Relaxed point defects in SiLi2Se2Te (Cmc21)

Each is one defect in a periodic cell, named by the atoms that it adds and removes. Nearby atoms may have rearranged, and its site needn't be the most stable one. Unless it was free, the lattice is the bulk crystal's, which may come from another functional.

One Se vacancy (Li16Se15Si8Te8, charge +2), loosely relaxed in r2SCAN+rVV10:
47
Lattice="0 -7.2466 6.7456 0 -7.2466 -6.7456 12.1469 0 0" pbc="T T T"
Te 6.077 -9.686 -4.36
Te 12.096 -6.075 -4.274
Se 7.884 -5.956 -4.183
Se 1.853 -9.54 -4.087
Se 4.115 -5.938 -4.084
Se 10.185 -9.494 -3.937
Si 6.028 -4.897 -3.569
Si 12.11 -8.493 -3.546
Li 2.167 -4.592 -3.51
Li 9.855 -4.695 -3.387
Li 3.934 -8.302 -3.261
Li 8.133 -8.221 -3.178
Te 6.143 -12.049 -1
Te 6.033 -4.719 -0.996
Te 0.394 -8.297 -0.95
Se 4.221 -8.699 -0.797
Se 10.304 -4.897 -0.808
Se 8.07 -1.392 -0.797
Se 4.295 -1.213 -0.825
Te 12.049 -1.211 -0.846
Se 1.899 -12.304 -0.734
Se 10.252 -12.196 -0.684
Se 8.057 -8.582 -0.713
Si 6.163 -9.646 -0.186
Si 6.134 -2.299 -0.191
Si 12.123 -13.245 -0.119
Li 8.249 -13.533 0.087
Li 10.131 -9.826 0.13
Li 8.106 -6.182 0.056
Li 4.007 -13.423 0.164
Li 4.344 -6.465 0.221
Si 11.491 -6.405 0.155
Li 2.286 -2.118 0.215
Li 2.393 -10.055 0.334
Li 9.887 -2.607 0.364
Te 6.05 -9.738 2.385
Te 11.989 -6.11 2.547
Se 7.917 -5.912 2.538
Se 10.233 -9.562 2.642
Se 4.097 -5.819 2.571
Se 1.918 -9.435 2.742
Si 6.042 -4.863 3.157
Si 12.095 -8.581 3.329
Li 8.19 -8.266 3.462
Li 3.983 -8.158 3.467
Li 2.172 -4.59 3.579
Li 9.783 -4.614 3.632

One Se vacancy (Li16Se15Si8Te8, charge -2), loosely relaxed in r2SCAN+rVV10:
47
Lattice="0 -7.2466 6.7456 0 -7.2466 -6.7456 12.1469 0 0" pbc="T T T"
Te 6.105 -9.738 -4.235
Se 1.913 -9.52 -4.161
Te 12.126 -5.99 -4.189
Se 7.885 -5.949 -4.111
Se 10.285 -9.54 -4.032
Se 4.055 -5.933 -3.925
Si 0.037 -8.446 -3.501
Si 6.008 -4.947 -3.449
Li 9.89 -4.505 -3.295
Li 3.891 -8.355 -3.161
Li 8.283 -8.284 -3.192
Li 1.991 -4.684 -2.948
Te 0.175 -8.029 -1.023
Se 10.311 -12.19 -0.852
Si 0.239 -5.359 -0.89
Se 10.118 -4.82 -0.862
Te 12.014 -1.177 -0.868
Te 6.057 -12.058 -0.849
Te 6.026 -4.811 -0.839
Se 1.878 -12.292 -0.722
Se 4.107 -8.673 -0.659
Se 7.932 -8.589 -0.708
Se 4.066 -1.43 -0.654
Se 7.883 -1.318 -0.711
Si 12.11 -13.324 -0.081
Si 6.057 -9.624 -0.081
Si 6.015 -2.363 -0.09
Li 10.179 -9.759 -0.035
Li 8.317 -13.395 0.111
Li 1.906 -2.699 0.123
Li 2.022 -9.941 0.236
Li 8.367 -6.232 0.205
Li 9.939 -2.592 0.218
Li 3.815 -13.516 0.281
Li 3.902 -6.364 0.307
Te 0.345 -6.184 1.943
Se 10.263 -9.486 2.434
Te 6.048 -9.751 2.51
Se 1.91 -9.722 2.714
Se 4.172 -5.883 2.737
Se 8.027 -5.939 2.71
Si 0.044 -8.424 3.137
Si 6.126 -4.93 3.294
Li 10.407 -4.808 3.316
Li 8.322 -8.359 3.514
Li 3.795 -8.312 3.549
Li 1.992 -4.658 3.539

One Se vacancy (Li16Se15Si8Te8, charge +1, atomic moments summing to 0.5 μB), loosely relaxed in r2SCAN+rVV10:
47
Lattice="0 -7.2466 6.7456 0 -7.2466 -6.7456 12.1469 0 0" pbc="T T T"
Te 6.107 -9.689 -4.33
Te 12.039 -6.114 -4.325
Se 1.899 -9.535 -4.18
Se 4.112 -5.96 -4.086
Se 7.887 -5.938 -4.123
Se 10.242 -9.548 -3.841
Si 0.028 -8.513 -3.501
Si 6.006 -4.901 -3.545
Li 2.097 -4.688 -3.475
Li 9.853 -4.644 -3.291
Li 3.933 -8.331 -3.237
Li 8.196 -8.232 -3.157
Te 6.206 -12.036 -0.981
Te 0.604 -8.053 -1.046
Te 5.861 -4.698 -0.971
Te 11.989 -1.211 -0.872
Se 1.875 -12.306 -0.756
Se 4.199 -8.744 -0.759
Se 10.333 -4.834 -0.791
Se 8.076 -1.425 -0.779
Se 4.319 -1.126 -0.79
Se 10.226 -12.172 -0.705
Se 8.026 -8.501 -0.674
Si 12.089 -13.251 -0.152
Si 6.171 -9.636 -0.163
Si 6.117 -2.284 -0.168
Li 10.25 -9.729 -0.016
Li 8.09 -6.025 -0.021
Li 8.283 -13.55 0.136
Li 2.249 -2.063 0.125
Li 4.002 -13.331 0.161
Si 10.994 -6.7 0.203
Li 2.184 -10.017 0.304
Li 4.175 -6.494 0.255
Li 9.868 -2.672 0.451
Te 6.08 -9.74 2.417
Te 0.003 -6.157 2.418
Se 10.28 -9.555 2.539
Se 7.969 -5.914 2.521
Se 4.153 -5.836 2.628
Se 1.933 -9.521 2.796
Si 6.107 -4.876 3.178
Si 12.118 -8.555 3.301
Li 8.266 -8.28 3.454
Li 3.979 -8.204 3.479
Li 9.99 -4.749 3.569
Li 2.184 -4.561 3.558

One Se vacancy (Li16Se15Si8Te8, charge -1, atomic moments summing to 0.4 μB), relaxed in r2SCAN+rVV10:
47
Lattice="0 -7.2466 6.7456 0 -7.2466 -6.7456 12.1469 0 0" pbc="T T T"
Te 12.083 -6.076 -4.306
Te 6.103 -9.735 -4.246
Se 1.907 -9.545 -4.185
Se 7.883 -5.938 -4.107
Se 10.259 -9.565 -4.049
Se 4.047 -5.918 -3.932
Si 0.021 -8.508 -3.526
Si 6.002 -4.932 -3.459
Li 9.894 -4.527 -3.297
Li 3.888 -8.353 -3.179
Li 8.275 -8.279 -3.188
Li 1.945 -4.723 -2.961
Te 0.146 -8.094 -1.031
Te 6.065 -12.061 -0.868
Te 6.049 -4.802 -0.858
Se 10.161 -4.843 -0.852
Te 12.026 -1.163 -0.9
Se 10.306 -12.163 -0.824
Se 1.918 -12.259 -0.717
Se 4.116 -8.68 -0.672
Se 7.932 -8.586 -0.698
Si 0.239 -5.435 -0.731
Se 4.083 -1.416 -0.667
Se 7.89 -1.312 -0.714
Si 12.139 -13.261 -0.146
Si 6.06 -9.635 -0.092
Si 6.024 -2.361 -0.093
Li 10.155 -9.734 0
Li 8.305 -13.405 0.124
Li 1.962 -2.659 0.092
Li 2.039 -9.906 0.248
Li 8.341 -6.224 0.191
Li 9.913 -2.589 0.198
Li 3.85 -13.526 0.28
Li 4.003 -6.376 0.292
Te 0.293 -6.164 2.052
Te 6.045 -9.745 2.502
Se 10.267 -9.463 2.494
Se 4.178 -5.889 2.72
Se 8.02 -5.929 2.692
Se 1.883 -9.692 2.754
Si 0.031 -8.437 3.161
Si 6.121 -4.922 3.281
Li 10.324 -4.791 3.352
Li 8.282 -8.328 3.522
Li 2.052 -4.649 3.547
Li 3.828 -8.301 3.554

One Te vacancy (Li16Se16Si8Te7, charge +2), loosely relaxed in r2SCAN+rVV10:
47
Lattice="0 -7.2466 6.7456 0 -7.2466 -6.7456 12.1469 0 0" pbc="T T T"
Te 6.073 -9.725 -4.326
Se 4.172 -5.898 -4.164
Se 7.977 -5.89 -4.174
Se 10.238 -9.359 -4.088
Se 1.907 -9.335 -4.109
Si 6.075 -4.881 -3.546
Si 0.001 -8.944 -3.174
Li 4.049 -8.193 -3.165
Li 8.093 -8.186 -3.173
Li 2.303 -4.548 -3.172
Li 9.835 -4.543 -3.159
Te 6.069 -4.82 -0.963
Te 12.144 -1.121 -0.967
Te 6.071 -12.002 -0.936
Si 0.005 -13.134 -0.77
Se 7.985 -1.417 -0.758
Se 1.945 -12.197 -0.669
Se 4.178 -8.577 -0.728
Se 7.964 -8.577 -0.737
Te 0.001 -8.471 -0.739
Se 1.9 -5.006 -0.746
Se 10.236 -5.007 -0.735
Se 4.165 -1.406 -0.747
Se 10.215 -12.197 -0.611
Si 6.074 -2.412 -0.164
Si 6.073 -9.59 -0.129
Si 12.143 -5.943 -0.141
Li 4.033 -13.576 0.115
Li 8.111 -13.583 0.101
Li 2.177 -2.646 0.114
Li 9.967 -2.649 0.133
Li 2.246 -9.806 0.193
Li 9.899 -9.79 0.197
Li 3.944 -6.243 0.168
Li 8.19 -6.246 0.174
Te 6.074 -9.708 2.444
Te 0.004 -6.073 2.457
Se 1.923 -9.522 2.639
Se 10.237 -9.526 2.642
Se 4.185 -5.909 2.637
Se 7.983 -5.898 2.645
Si 0.005 -8.551 3.184
Si 6.079 -4.887 3.23
Li 8.207 -8.252 3.514
Li 3.944 -8.248 3.526
Li 2.273 -4.597 3.508
Li 9.885 -4.605 3.558

One Te vacancy (Li16Se16Si8Te7, charge +1, atomic moments summing to 0.5 μB), loosely relaxed in r2SCAN+rVV10:
47
Lattice="0 -7.2466 6.7456 0 -7.2466 -6.7456 12.1469 0 0" pbc="T T T"
Te 6.069 -9.735 -4.313
Se 1.915 -9.377 -4.156
Se 7.976 -5.901 -4.156
Se 10.228 -9.404 -4.141
Se 4.171 -5.902 -4.146
Si 6.075 -4.891 -3.541
Si 12.145 -9.097 -3.172
Li 4.001 -8.217 -3.169
Li 8.139 -8.216 -3.179
Li 2.276 -4.527 -3.186
Li 9.87 -4.53 -3.186
Si 0.004 -13.084 -1.216
Te 6.072 -12.02 -0.928
Te 6.071 -4.817 -0.944
Te 0.002 -1.108 -0.949
Te 0.002 -8.494 -0.793
Se 4.179 -8.585 -0.721
Se 7.964 -8.584 -0.73
Se 1.897 -5.001 -0.745
Se 10.243 -5.002 -0.744
Se 4.164 -1.396 -0.737
Se 7.988 -1.406 -0.743
Se 1.934 -12.182 -0.627
Se 10.236 -12.185 -0.572
Si 6.075 -2.394 -0.155
Si 6.073 -9.604 -0.135
Si 12.143 -5.964 -0.117
Li 3.96 -13.543 0.104
Li 8.186 -13.549 0.091
Li 2.135 -2.635 0.084
Li 10.017 -2.637 0.093
Li 2.207 -9.828 0.175
Li 9.939 -9.814 0.179
Li 3.922 -6.237 0.159
Li 8.219 -6.239 0.166
Te 6.075 -9.712 2.443
Se 1.913 -9.492 2.621
Se 10.238 -9.494 2.627
Se 4.182 -5.916 2.634
Se 7.981 -5.905 2.643
Te 12.141 -6.025 2.684
Si 6.077 -4.905 3.234
Si 0.002 -8.552 3.271
Li 3.926 -8.259 3.53
Li 8.222 -8.257 3.525
Li 2.367 -4.535 3.64
Li 9.78 -4.538 3.693

One Li vacancy (Li15Se16Si8Te8, charge -1), loosely relaxed in r2SCAN+rVV10:
47
Lattice="0 -7.2466 6.7456 0 -7.2466 -6.7456 12.1469 0 0" pbc="T T T"
Te 6.022 -9.713 -4.297
Te 0.266 -6.08 -4.287
Se 1.894 -9.578 -4.132
Se 10.247 -9.473 -4.118
Se 8.031 -5.881 -4.091
Se 4.161 -5.823 -4.047
Si 0.027 -8.487 -3.534
Si 6.093 -4.909 -3.529
Li 10.164 -4.675 -3.258
Li 8.207 -8.254 -3.24
Li 3.848 -8.201 -3.231
Te 6.028 -12.023 -0.917
Te 0.003 -8.419 -0.931
Se 1.854 -4.987 -0.914
Te 6.086 -4.763 -0.919
Te 0.016 -1.137 -0.921
Se 1.899 -12.196 -0.77
Se 10.251 -12.224 -0.682
Se 4.146 -8.578 -0.714
Se 7.963 -8.595 -0.744
Se 10.222 -4.987 -0.73
Se 4.168 -1.318 -0.728
Se 7.972 -1.333 -0.708
Si 0.023 -5.962 -0.18
Si 0.024 -13.227 -0.097
Si 6.052 -9.584 -0.139
Si 6.06 -2.342 -0.146
Li 3.848 -6.163 0.086
Li 2.149 -2.677 0.084
Li 10.015 -2.611 0.134
Li 3.863 -13.461 0.235
Li 8.214 -13.461 0.166
Li 2.146 -9.868 0.229
Li 9.992 -9.851 0.172
Li 8.222 -6.231 0.169
Te 6.083 -9.706 2.442
Te 0.007 -6.112 2.427
Se 4.182 -5.952 2.619
Se 1.82 -9.697 2.714
Se 10.2 -9.508 2.664
Se 7.988 -5.861 2.668
Si 0.009 -8.551 3.217
Si 6.052 -4.898 3.234
Li 3.823 -8.362 3.491
Li 8.214 -8.239 3.54
Li 2.157 -4.678 3.499
Li 10.034 -4.598 3.555

One Si vacancy (Li16Se16Si7Te8, charge -4), loosely relaxed in r2SCAN+rVV10:
47
Lattice="0 -7.2466 6.7456 0 -7.2466 -6.7456 12.1469 0 0" pbc="T T T"
Te 12.133 -6.232 -4.531
Te 6.082 -9.732 -4.264
Se 1.867 -9.586 -4.149
Se 10.288 -9.604 -4.114
Se 4.173 -5.936 -4.067
Se 7.968 -5.924 -4.079
Si 0.005 -8.444 -3.503
Si 6.07 -4.924 -3.507
Li 1.935 -4.769 -3.347
Li 10.197 -4.765 -3.332
Li 3.825 -8.34 -3.232
Li 8.335 -8.321 -3.232
Te 6.046 -11.967 -0.926
Te 0.011 -8.526 -0.88
Te 6.069 -4.733 -0.904
Se 1.884 -5.006 -0.785
Se 10.255 -5.002 -0.772
Se 10.129 -12.154 -0.692
Se 2 -12.099 -0.737
Se 4.211 -8.466 -0.71
Se 7.967 -8.49 -0.705
Se 4.16 -1.29 -0.653
Se 7.99 -1.293 -0.66
Si 6.081 -9.539 -0.148
Si 12.144 -6.078 -0.14
Si 6.076 -2.295 -0.125
Li 3.791 -13.309 0.125
Li 8.266 -13.299 0.103
Li 9.94 -9.961 0.095
Li 2.242 -9.931 0.096
Li 1.919 -2.565 0.052
Li 10.222 -2.56 0.08
Li 3.889 -6.137 0.168
Li 8.251 -6.149 0.166
Te 0.001 -6.204 2.432
Te 6.065 -9.719 2.471
Se 1.921 -9.6 2.601
Se 10.232 -9.604 2.601
Se 4.179 -5.917 2.647
Se 7.986 -5.913 2.649
Si 6.081 -4.928 3.254
Si 0.001 -8.667 3.357
Li 3.789 -8.271 3.597
Li 8.353 -8.278 3.587
Li 2.128 -4.608 3.686
Li 10.016 -4.621 3.731
Te 12.144 -8.205 5.76

One Si vacancy (Li16Se16Si7Te8, charge -3, atomic moments summing to 0.6 μB), loosely relaxed in r2SCAN+rVV10:
47
Lattice="0 -7.2466 6.7456 0 -7.2466 -6.7456 12.1469 0 0" pbc="T T T"
Te 12.13 -6.21 -4.504
Te 6.076 -9.729 -4.262
Se 1.871 -9.566 -4.152
Se 10.282 -9.585 -4.129
Se 4.164 -5.928 -4.061
Se 7.973 -5.923 -4.07
Si 0 -8.442 -3.522
Si 6.069 -4.92 -3.509
Li 1.941 -4.762 -3.307
Li 10.187 -4.761 -3.286
Li 3.831 -8.327 -3.227
Li 8.322 -8.322 -3.23
Te 6.058 -12.001 -0.889
Te 0.003 -8.48 -0.903
Te 6.071 -4.738 -0.905
Se 1.925 -12.057 -0.781
Se 10.203 -12.07 -0.763
Se 1.895 -4.993 -0.769
Se 10.247 -4.99 -0.751
Se 4.197 -8.5 -0.705
Se 7.959 -8.513 -0.705
Se 4.158 -1.315 -0.663
Se 7.998 -1.322 -0.667
Si -0.001 -6.046 -0.153
Si 6.075 -9.552 -0.134
Si 6.076 -2.305 -0.12
Li 8.405 -13.383 0.149
Li 2.178 -9.866 0.122
Li 9.978 -9.875 0.13
Li 1.916 -2.563 0.053
Li 10.234 -2.56 0.072
Li 3.693 -13.388 0.163
Li 3.888 -6.152 0.181
Li 8.25 -6.162 0.18
Te 0.005 -6.222 2.413
Te 6.07 -9.716 2.472
Se 1.921 -9.614 2.612
Se 10.237 -9.618 2.617
Se 4.172 -5.92 2.673
Se 7.977 -5.921 2.674
Si 6.075 -4.92 3.264
Si 0.006 -8.673 3.353
Li 3.808 -8.293 3.583
Li 8.34 -8.299 3.578
Li 2.076 -4.625 3.587
Li 10.08 -4.647 3.603
Te 0.003 -8.19 5.749

One interstitial Se atom (Li16Se17Si8Te8, charge -2), loosely relaxed in r2SCAN+rVV10:
49
Lattice="0 -7.2466 6.7456 0 -7.2466 -6.7456 12.1469 0 0" pbc="T T T"
Te 6.075 -9.644 -4.195
Te 12.142 -6.563 -4.219
Se 1.961 -9.797 -4.077
Se 10.179 -9.805 -4.071
Se 4.131 -5.812 -4.034
Se 8.016 -5.808 -4.038
Si 12.142 -8.885 -3.474
Si 6.073 -4.837 -3.494
Li 1.838 -4.369 -3.527
Li 10.322 -4.38 -3.53
Li 3.771 -8.251 -3.216
Li 8.374 -8.25 -3.221
Se 2.041 -12.486 -0.966
Se 10.115 -12.463 -0.948
Te 6.087 -12.032 -0.923
Te 0.004 -8.472 -0.905
Se 1.895 -4.943 -0.942
Se 10.262 -4.938 -0.947
Te 6.068 -4.769 -0.888
Te 12.142 -1.076 -0.888
Se 4.142 -8.642 -0.706
Se 8.024 -8.648 -0.71
Se 4.176 -1.352 -0.573
Se 7.978 -1.363 -0.591
Si 0.002 -5.972 -0.319
Si 6.082 -9.581 -0.135
Si 0.005 -12.974 0.006
Li 8.305 -6.218 0.018
Si 6.076 -2.363 -0.026
Li 3.837 -6.225 0.052
Li 2.052 -2.632 0.121
Li 10.094 -2.638 0.126
Li 3.931 -13.474 0.246
Li 8.231 -13.489 0.244
Li 2.11 -10.12 0.243
Li 10.06 -10.111 0.263
Se 0.019 -11.107 1.33
Te 12.134 -5.93 2.292
Te 6.069 -9.667 2.478
Se 4.245 -5.884 2.543
Se 7.896 -5.898 2.513
Se 10.101 -9.059 2.767
Se 2.052 -9.041 2.754
Si 6.079 -4.839 3.224
Si 0.001 -8.279 3.332
Li 2.183 -4.856 3.407
Li 9.938 -4.869 3.416
Li 4.009 -8.021 3.776
Li 8.124 -8.039 3.752

One interstitial Se atom (Li16Se17Si8Te8, charge -1, atomic moments summing to 0.6 μB), loosely relaxed in r2SCAN+rVV10:
49
Lattice="0 -7.2466 6.7456 0 -7.2466 -6.7456 12.1469 0 0" pbc="T T T"
Te 6.041 -9.681 -4.231
Te 0.04 -6.483 -4.23
Se 1.954 -9.782 -4.077
Se 10.198 -9.739 -4.083
Se 4.17 -5.878 -4.031
Se 8.038 -5.832 -4.047
Si 0.013 -8.832 -3.496
Si 6.097 -4.873 -3.489
Li 10.242 -4.412 -3.494
Li 1.973 -4.545 -3.38
Li 8.309 -8.267 -3.251
Li 3.797 -8.286 -3.2
Se 2.12 -12.493 -0.928
Te 6.112 -12.024 -0.925
Te 0.002 -8.396 -0.936
Se 1.926 -4.917 -0.855
Se 10.272 -4.914 -0.921
Te 6.102 -4.781 -0.89
Te 12.117 -1.063 -0.896
Se 10.212 -12.317 -0.807
Se 4.119 -8.634 -0.7
Se 7.958 -8.581 -0.741
Se 4.169 -1.362 -0.647
Se 7.967 -1.345 -0.603
Si 0.013 -5.926 -0.291
Si 6.058 -9.583 -0.148
Si 6.065 -2.368 -0.063
Si 0.113 -13.02 0.009
Li 2.119 -10.091 0.064
Li 3.89 -6.218 0.058
Li 8.324 -6.197 0.089
Li 2.068 -2.591 0.127
Li 10.054 -2.623 0.132
Li 4.027 -13.517 0.246
Li 8.254 -13.473 0.234
Li 9.968 -9.856 0.256
Se 12.105 -11.012 1.232
Te 0.007 -5.966 2.33
Te 6.033 -9.703 2.458
Se 4.268 -5.96 2.554
Se 7.965 -5.879 2.587
Se 1.867 -9.267 2.696
Se 10.011 -9.107 2.778
Si 6.089 -4.871 3.224
Si 12.036 -8.307 3.325
Li 2.227 -4.857 3.415
Li 9.989 -4.779 3.5
Li 3.95 -8.183 3.659
Li 7.994 -8.081 3.725

One interstitial Te atom (Li16Se16Si8Te9, charge -2), loosely relaxed in r2SCAN+rVV10:
49
Lattice="0 -7.2466 6.7456 0 -7.2466 -6.7456 12.1469 0 0" pbc="T T T"
Li 8.638 -6.725 -5.861
Te 6.095 -9.695 -4.464
Te 0.066 -6.072 -4.306
Se 10.289 -9.578 -4.115
Se 1.926 -9.481 -4.078
Se 4.301 -5.948 -4.116
Si 0.008 -8.502 -3.503
Si 6.26 -4.967 -3.518
Se 8.07 -6.521 -3.3
Li 9.92 -4.769 -3.256
Li 2.337 -4.572 -3.33
Li 4.057 -8.293 -3.227
Li 8.176 -8.928 -2.83
Te 6.154 -12.018 -1.449
Te 6.042 -4.597 -0.989
Te 12.088 -8.367 -0.914
Te 0.121 -1.163 -0.888
Se 7.984 -1.183 -0.864
Se 10.334 -12.35 -0.75
Se 4.297 -8.709 -0.772
Se 1.946 -5.001 -0.835
Se 10.374 -4.781 -0.764
Se 2.031 -12.165 -0.721
Se 4.103 -1.175 -0.693
Se 8.015 -8.539 -0.41
Li 8.246 -6.085 -0.289
Si 0.142 -13.228 -0.168
Si 0.032 -5.916 -0.166
Si 6.066 -2.167 -0.248
Li 3.984 -6.344 -0.14
Li 4.231 -13.284 0.102
Li 2.23 -9.744 0.139
Li 9.957 -2.468 0.113
Li 2.298 -2.691 0.187
Li 9.988 -9.94 0.263
Si 6.14 -9.593 0.323
Te 7.627 -11.52 1.321
Se 7.895 -5.888 2.223
Se 3.945 -5.679 2.223
Te 12.059 -6.053 2.437
Se 1.872 -9.417 2.634
Te 5.463 -9.281 2.748
Se 10.194 -9.535 2.755
Si 5.957 -4.934 2.874
Si 12.091 -8.497 3.255
Li 7.944 -8.202 3.29
Li 9.771 -4.777 3.494
Li 2.114 -4.579 3.525
Li 3.537 -7.74 3.614

One interstitial Si atom (Li16Se16Si9Te8, charge +4), loosely relaxed in r2SCAN+rVV10:
49
Lattice="0 -7.2466 6.7456 0 -7.2466 -6.7456 12.1469 0 0" pbc="T T T"
Te 6.015 -9.672 -4.362
Se 1.946 -9.24 -4.284
Te 0.117 -6.095 -4.271
Se 4.404 -5.956 -4.241
Se 8.181 -5.829 -4.171
Se 10.286 -9.644 -3.971
Si 6.07 -4.704 -3.543
Si 0.016 -8.648 -3.402
Li 8.242 -8.374 -3.32
Li 3.967 -8.225 -3.132
Li 2.502 -4.676 -2.954
Li 8.637 -3.616 -2.166
Se 1.929 -12.403 -0.999
Te 6.186 -12 -0.995
Se 10.414 -5.126 -1.025
Te 6.135 -4.84 -0.985
Te 11.928 -1.309 -0.955
Te 0.19 -8.519 -0.87
Se 7.855 -8.417 -0.871
Se 4.207 -1.353 -0.849
Se 4.087 -8.728 -0.716
Se 8.075 -1.565 -0.747
Se 2.019 -5.032 -0.518
Se 10.295 -12.229 -0.343
Si 0.194 -13.425 -0.173
Si 6.071 -9.585 -0.244
Li 9.911 -9.534 -0.201
Si 0.095 -6.07 -0.175
Si 6.031 -2.405 -0.181
Li 8.11 -13.694 0.016
Li 4.049 -13.485 -0.024
Li 2.136 -2.561 -0.013
Li 8.402 -6.203 0.128
Li 2.263 -10.175 0.157
Li 4.015 -6.407 0.184
Li 9.968 -3.004 0.384
Si 10.121 -11.985 1.978
Te 6.119 -9.614 2.366
Te 11.934 -6.32 2.403
Se 10.128 -9.74 2.539
Se 1.901 -9.733 2.632
Se 4.234 -5.905 2.615
Se 8.042 -5.779 2.56
Li 2.134 -4.567 3.115
Si 0.082 -8.679 3.223
Si 6.096 -4.845 3.171
Li 3.863 -8.243 3.438
Li 8.004 -8.015 3.591
Li 9.892 -4.66 3.719

One interstitial Si atom (Li16Se16Si9Te8, charge +3, atomic moments summing to 0.6 μB), loosely relaxed in r2SCAN+rVV10:
49
Lattice="0 -7.2466 6.7456 0 -7.2466 -6.7456 12.1469 0 0" pbc="T T T"
Si 10.259 -4.912 -4.51
Te 6.077 -9.652 -4.346
Te 0.528 -6.177 -4.326
Se 1.942 -9.597 -4.171
Se 4.19 -5.917 -4.221
Se 7.989 -5.803 -4.164
Se 10.264 -9.427 -4.091
Si 5.96 -4.788 -3.562
Si 0.088 -8.624 -3.476
Li 3.913 -8.29 -3.27
Li 8.246 -8.212 -3.222
Li 2.49 -4.492 -2.94
Li 8.485 -3.656 -2.268
Se 10.341 -5.119 -1.07
Se 1.935 -12.324 -1.042
Te 6.179 -12.025 -0.987
Te 6.033 -4.831 -0.98
Te 12.032 -1.28 -0.964
Te 0.179 -8.512 -0.92
Se 4.195 -8.681 -0.81
Se 7.988 -8.538 -0.764
Se 8.03 -1.565 -0.832
Se 4.174 -1.348 -0.795
Se 1.956 -5.042 -0.565
Si 0.234 -13.388 -0.171
Se 10.322 -12.288 -0.225
Si 6.113 -9.609 -0.213
Si 0.025 -6.078 -0.22
Si 6.02 -2.404 -0.17
Li 3.996 -13.45 -0.009
Li 10.024 -9.656 0.009
Li 8.144 -13.707 0.052
Li 2.312 -10.066 0.077
Li 3.954 -6.405 0.148
Li 8.312 -6.205 0.115
Li 2.154 -2.604 0.089
Li 9.992 -2.916 0.273
Te 6.045 -9.651 2.393
Te 11.848 -6.297 2.37
Se 10.203 -9.783 2.595
Se 1.939 -9.608 2.563
Se 4.274 -5.923 2.57
Se 8.073 -5.735 2.589
Li 2.054 -4.828 3.118
Si 0.074 -8.652 3.213
Si 6.105 -4.835 3.175
Li 3.89 -8.21 3.495
Li 8.073 -8.06 3.462
Li 9.846 -4.416 3.777

Se in place of one Li atom (Li15Se17Si8Te8, charge +1), loosely relaxed in r2SCAN+rVV10:
48
Lattice="0 -7.2466 6.7456 0 -7.2466 -6.7456 12.1469 0 0" pbc="T T T"
Te 0.038 -6.202 -4.408
Te 6.059 -9.696 -4.251
Se 1.812 -9.641 -4.175
Se 10.15 -9.595 -4.131
Se 7.913 -5.952 -4.119
Se 4.15 -5.911 -3.927
Si 12.066 -8.592 -3.624
Si 6.143 -4.823 -3.417
Li 10.045 -4.727 -3.394
Li 3.777 -8.441 -3.198
Li 8.216 -8.292 -3.191
Se 2.635 -4.322 -2.782
Te 0.041 -8.427 -1.028
Te 12.068 -1.197 -1.011
Te 6.063 -12.04 -0.905
Se 10.289 -4.961 -0.88
Te 6.124 -4.719 -0.863
Se 1.834 -12.25 -0.8
Se 10.193 -12.225 -0.777
Se 4.152 -8.641 -0.725
Se 7.958 -8.572 -0.71
Se 7.982 -1.328 -0.739
Se 4.193 -1.223 -0.621
Se 2.008 -4.989 -0.462
Si 12.076 -13.267 -0.205
Si 6.077 -9.62 -0.152
Si 12.091 -6.054 -0.211
Si 6.083 -2.282 -0.084
Li 8.216 -13.475 0.125
Li 2.138 -9.933 0.092
Li 10.003 -9.852 0.053
Li 8.292 -6.207 0.135
Li 9.937 -2.654 0.13
Li 2.146 -2.45 0.114
Li 3.818 -13.358 0.203
Li 4.116 -6.341 0.207
Te 12.097 -6.076 2.37
Te 6.03 -9.702 2.458
Se 10.251 -9.579 2.543
Se 1.967 -9.27 2.535
Se 7.95 -5.924 2.62
Se 4.176 -5.89 2.652
Si 12.087 -8.505 3.167
Si 6.076 -4.893 3.245
Li 8.244 -8.297 3.5
Li 2.131 -4.694 3.492
Li 9.936 -4.677 3.506
Li 3.976 -8.169 3.66

Se in place of one Li atom (Li15Se17Si8Te8, charge +3), relaxed in r2SCAN+rVV10:
48
Lattice="0 -7.2466 6.7456 0 -7.2466 -6.7456 12.1469 0 0" pbc="T T T"
Te 6.15 -9.685 -4.297
Te 11.944 -6.156 -4.298
Se 1.961 -9.528 -4.172
Se 10.278 -9.326 -4.223
Se 7.798 -5.965 -4.188
Se 4.184 -5.971 -4.1
Si 0.09 -8.599 -3.481
Si 6.091 -4.767 -3.443
Se 2.118 -4.709 -3.254
Li 3.97 -8.415 -3.173
Li 8.22 -8.236 -3.154
Li 9.712 -4.548 -3.218
Te 6.081 -12.034 -0.947
Te 0.045 -8.517 -0.92
Te 6.09 -4.767 -0.906
Te 12.116 -1.174 -0.95
Se 10.207 -5.045 -0.792
Se 8.005 -1.375 -0.777
Se 1.923 -12.231 -0.682
Se 10.235 -12.227 -0.72
Se 4.175 -8.615 -0.724
Se 7.983 -8.61 -0.724
Se 1.906 -5.061 -0.726
Se 4.189 -1.36 -0.727
Si 0 -13.216 -0.243
Si 6.087 -9.627 -0.168
Si 12.03 -6.112 -0.195
Si 6.106 -2.33 -0.127
Li 3.945 -13.504 0.034
Li 8.19 -13.519 0.059
Li 2.237 -9.891 0.125
Li 9.951 -9.873 0.121
Li 9.956 -2.674 0.085
Li 2.178 -2.546 0.087
Li 4.085 -6.318 0.167
Li 8.197 -6.293 0.181
Te 6.031 -9.675 2.434
Te 0.115 -6.076 2.372
Se 10.223 -9.503 2.588
Se 1.925 -9.399 2.632
Se 8.007 -5.867 2.629
Se 4.177 -5.83 2.596
Si 12.055 -8.478 3.239
Si 6.101 -4.865 3.208
Li 8.201 -8.21 3.508
Li 9.937 -4.514 3.506
Li 4.033 -8.124 3.588
Li 2.273 -4.573 3.597
